Relaxed structures: Fm-3m Pt(111) on P21/c MoO2(010)

4 cells of Pt(111) on 1 of MoO2(010), with [1-10] along [100]; the film is strained by +1.3% and −0.8% in the plane and −0.1% along its normal. The learned potential PET-MAD placed the film on the substrate, for up to three pairs of terminations. DFT then relaxed up to 6 Å on each side of the interface, with the rest of the substrate held and the rest of the film rigid, and the same atoms of each slab alone.

The interface (10 Mo, 20 O and 24 Pt atoms), relaxed in r2SCAN+rVV10:
54
Lattice="5.5338 0 0 -2.6986 4.8711 0 0 0 38.4" pbc="T T F"
O 0.161 0.01 6.721
O -0.855 2.703 7.015
Mo 4.905 1.095 8.068
Mo -1.967 3.765 8.165
O 3.235 1.938 8.934
O 1.826 4.236 8.999
O 0.453 1.832 9.391
O -0.8 4.432 9.462
Mo 2.061 1.383 10.484
Mo 0.754 3.479 10.545
O 3.636 0.439 11.425
O 2.386 3.035 11.539
O 0.956 0.585 11.845
O -0.492 2.874 11.932
Mo 4.865 1.039 12.886
Mo -2.03 3.832 12.962
O 3.296 1.972 13.829
O 1.83 4.249 13.921
O 0.426 1.818 14.32
O -0.822 4.411 14.406
Mo 2.096 1.394 15.311
Mo 0.765 3.481 15.395
O 3.702 0.496 16.189
O 2.503 3.083 16.251
O 1.061 0.647 16.838
O -0.41 2.922 16.876
Mo 4.88 1.065 17.752
Mo -2.054 3.827 17.828
O 3.16 1.869 18.398
O 1.616 4.159 18.414
Pt 0.049 1.595 20.212
Pt -1.31 4.074 20.238
Pt 2.826 1.633 20.377
Pt 1.414 4.026 20.41
Pt 0.055 0.025 22.635
Pt 2.811 0.029 22.633
Pt 1.468 2.449 22.629
Pt -1.284 2.463 22.634
Pt 1.451 0.857 24.886
Pt 4.218 0.856 24.911
Pt 0.103 3.292 24.881
Pt 2.869 3.291 24.908
Pt 0.056 1.679 27.138
Pt 2.822 1.679 27.138
Pt -1.294 4.114 27.138
Pt 1.473 4.114 27.138
Pt 0.027 0.059 29.381
Pt 2.794 0.059 29.381
Pt -1.322 2.495 29.381
Pt 1.444 2.495 29.381
Pt 1.416 0.871 31.664
Pt 4.183 0.871 31.664
Pt 0.067 3.306 31.664
Pt 2.833 3.306 31.664

The slab of P21/c MoO2(010) alone (10 Mo and 20 O atoms), relaxed in r2SCAN+rVV10:
30
Lattice="5.5338 0 0 -2.6986 4.8711 0 0 0 25.6" pbc="T T F"
O 0.161 0.01 6.601
O -0.855 2.703 6.895
Mo 4.905 1.095 7.948
Mo -1.967 3.765 8.044
O 3.235 1.938 8.813
O 1.826 4.236 8.878
O 0.453 1.832 9.271
O -0.8 4.432 9.342
Mo 2.061 1.383 10.364
Mo 0.754 3.479 10.424
O 3.636 0.439 11.305
O 2.386 3.035 11.418
O 0.956 0.585 11.725
O -0.492 2.874 11.812
Mo 4.865 1.039 12.766
Mo -2.03 3.832 12.842
O 3.298 1.981 13.768
O 1.853 4.264 13.848
O 0.429 1.817 14.213
O -0.816 4.409 14.33
Mo 2.074 1.387 15.188
Mo 0.808 3.481 15.236
O 3.673 0.502 16.221
O 2.476 3.044 16.286
O 1.077 0.668 16.863
O -0.228 2.999 16.915
Mo 4.826 1.179 17.536
Mo -1.967 3.696 17.605
O 3.869 2.233 18.843
O 2.545 4.744 18.872

The strained slab of Fm-3m Pt(111) alone (24 Pt atoms), relaxed in r2SCAN+rVV10:
24
Lattice="5.5338 0 0 -2.6986 4.8711 0 0 0 25.6" pbc="T T F"
Pt 0.228 1.613 7.164
Pt 2.995 1.613 7.164
Pt -1.122 4.049 7.164
Pt 1.645 4.049 7.164
Pt 0.172 0.012 9.448
Pt 2.938 0.012 9.448
Pt -1.178 2.448 9.448
Pt 1.589 2.448 9.448
Pt 1.508 0.86 11.688
Pt 4.275 0.86 11.688
Pt 0.159 3.296 11.688
Pt 2.926 3.296 11.688
Pt 0.119 1.683 13.92
Pt 2.885 1.683 13.92
Pt -1.231 4.119 13.92
Pt 1.536 4.119 13.92
Pt 0.09 0.064 16.164
Pt 2.857 0.064 16.164
Pt -1.259 2.499 16.164
Pt 1.508 2.499 16.164
Pt 1.479 0.875 18.447
Pt 4.246 0.875 18.447
Pt 0.13 3.311 18.447
Pt 2.897 3.311 18.447
